Relaxed crystal structures

GaSiAsSe (R3m), relaxed in r2SCAN+rVV10:
{"group": "R3m", "cell": {"a": 3.703, "c": 23.934}, "sites": [["Si", "3a", 0, 0, 0], ["Ga", "3a", 0, 0, 0.1001], ["Se", "3a", 0, 0, 0.8158], ["As", "3a", 0, 0, 0.6219]]}

SnSiAs2 (R3m), relaxed in r2SCAN+rVV10:
{"group": "R3m", "cell": {"a": 3.848, "c": 24.188}, "sites": [["Si", "3a", 0, 0, 0], ["Sn", "3a", 0, 0, 0.1074], ["As", "3a", 0, 0, 0.8281], ["As", "3a", 0, 0, 0.6242]]}

SnAs (R3m), relaxed in r2SCAN+rVV10:
{"group": "R3m", "cell": {"a": 4.051, "c": 24.391}, "sites": [["Sn", "3a", 0, 0, 0], ["Sn", "3a", 0, 0, 0.1166], ["As", "3a", 0, 0, 0.833], ["As", "3a", 0, 0, 0.6168]]}

SiAs (R3m), relaxed in r2SCAN+rVV10:
{"group": "R3m", "cell": {"a": 3.663, "c": 23.584}, "sites": [["Si", "3a", 0, 0, 0], ["Si", "3a", 0, 0, 0.0997], ["As", "3a", 0, 0, 0.8122], ["As", "3a", 0, 0, 0.6208]]}

InSiAsSe (R3m), relaxed in r2SCAN+rVV10:
{"group": "R3m", "cell": {"a": 3.806, "c": 24.787}, "sites": [["Si", "3a", 0, 0, 0], ["In", "3a", 0, 0, 0.1043], ["Se", "3a", 0, 0, 0.8268], ["As", "3a", 0, 0, 0.6245]]}

GeSi2As3 (Cm), relaxed in r2SCAN+rVV10:
{"group": "Cm", "cell": {"a": 6.4, "b": 11.088, "c": 8.159, "beta": 105.15}, "sites": [["Ge", "2a", 0.0515, 0, 0.1544], ["Ge", "2a", 0.9482, 0, 0.8443], ["Si", "4b", 0.0499, 0.3334, 0.1486], ["Si", "4b", 0.9503, 0.3334, 0.8496], ["As", "2a", 0.7536, 0, 0.2897], ["As", "4b", 0.2683, 0.1716, 0.2893], ["As", "2a", 0.56, 0, 0.7086], ["As", "4b", 0.0749, 0.1714, 0.7088]]}

GeSiAsP (R3m), relaxed in r2SCAN+rVV10:
{"group": "R3m", "cell": {"a": 3.64, "c": 23.365}, "sites": [["Si", "3a", 0, 0, 0], ["Ge", "3a", 0, 0, 0.1029], ["P", "3a", 0, 0, 0.8143], ["As", "3a", 0, 0, 0.6202]]}

GeSiAs2 (P63mc), relaxed in r2SCAN+rVV10:
{"group": "P6_3mc", "cell": {"a": 3.724, "c": 15.539}, "sites": [["Si", "2b", "1/3", "2/3", 0], ["Ge", "2b", "1/3", "2/3", 0.1528], ["As", "2a", 0, 0, 0.2258], ["As", "2b", "1/3", "2/3", 0.4324]]}

GeSi2As3 (Cmc21), relaxed in r2SCAN+rVV10:
{"group": "Cmc2_1", "cell": {"a": 11.125, "b": 6.422, "c": 15.578}, "sites": [["Si", "4a", 0, 0.3331, 0.0015], ["Si", "8b", 0.3334, 0.333, -0.002], ["Si", "4a", 0, 0.3333, 0.1512], ["Ge", "8b", 0.3334, 0.3331, 0.1502], ["As", "4a", 0, 0.6593, 0.222], ["As", "8b", 0.3369, 0.6701, 0.2218], ["As", "4a", 0, 0.002, 0.9313], ["As", "8b", 0.3343, -0.0014, 0.9313]]}

CaCdSi2As4 (I-4), relaxed in r2SCAN+rVV10:
{"group": "I-4", "cell": {"a": 6.439, "c": 9.317}, "sites": [["Ca", "2a", 0, 0, 0], ["Cd", "2c", 0, 0.5, 0.25], ["Si", "2b", 0, 0, 0.5], ["Si", "2d", 0, 0.5, 0.75], ["As", "8g", 0.1914, 0.2406, 0.6297]]}

GeSi2As3 (C2/m), relaxed in r2SCAN+rVV10:
{"group": "C2/m", "cell": {"a": 16.132, "b": 3.707, "c": 9.63, "beta": 105.05}, "sites": [["Ge", "4i", 0.0682, 0, 0.0923], ["Si", "4i", 0.262, 0, 0.7066], ["Si", "4i", 0.3683, 0, 0.582], ["As", "4i", 0.0388, 0, 0.3325], ["As", "4i", 0.3344, 0, 0.3269], ["As", "4i", 0.3426, 0, 0.9507]]}

GeSi2As3 (P63/mcm), relaxed in r2SCAN+rVV10:
{"group": "P6_3/mcm", "cell": {"a": 6.409, "c": 15.616}, "sites": [["Ge", "4e", 0, 0, 0.1719], ["Si", "8h", "1/3", "2/3", 0.1745], ["As", "12k", 0.3428, 0, 0.1037]]}
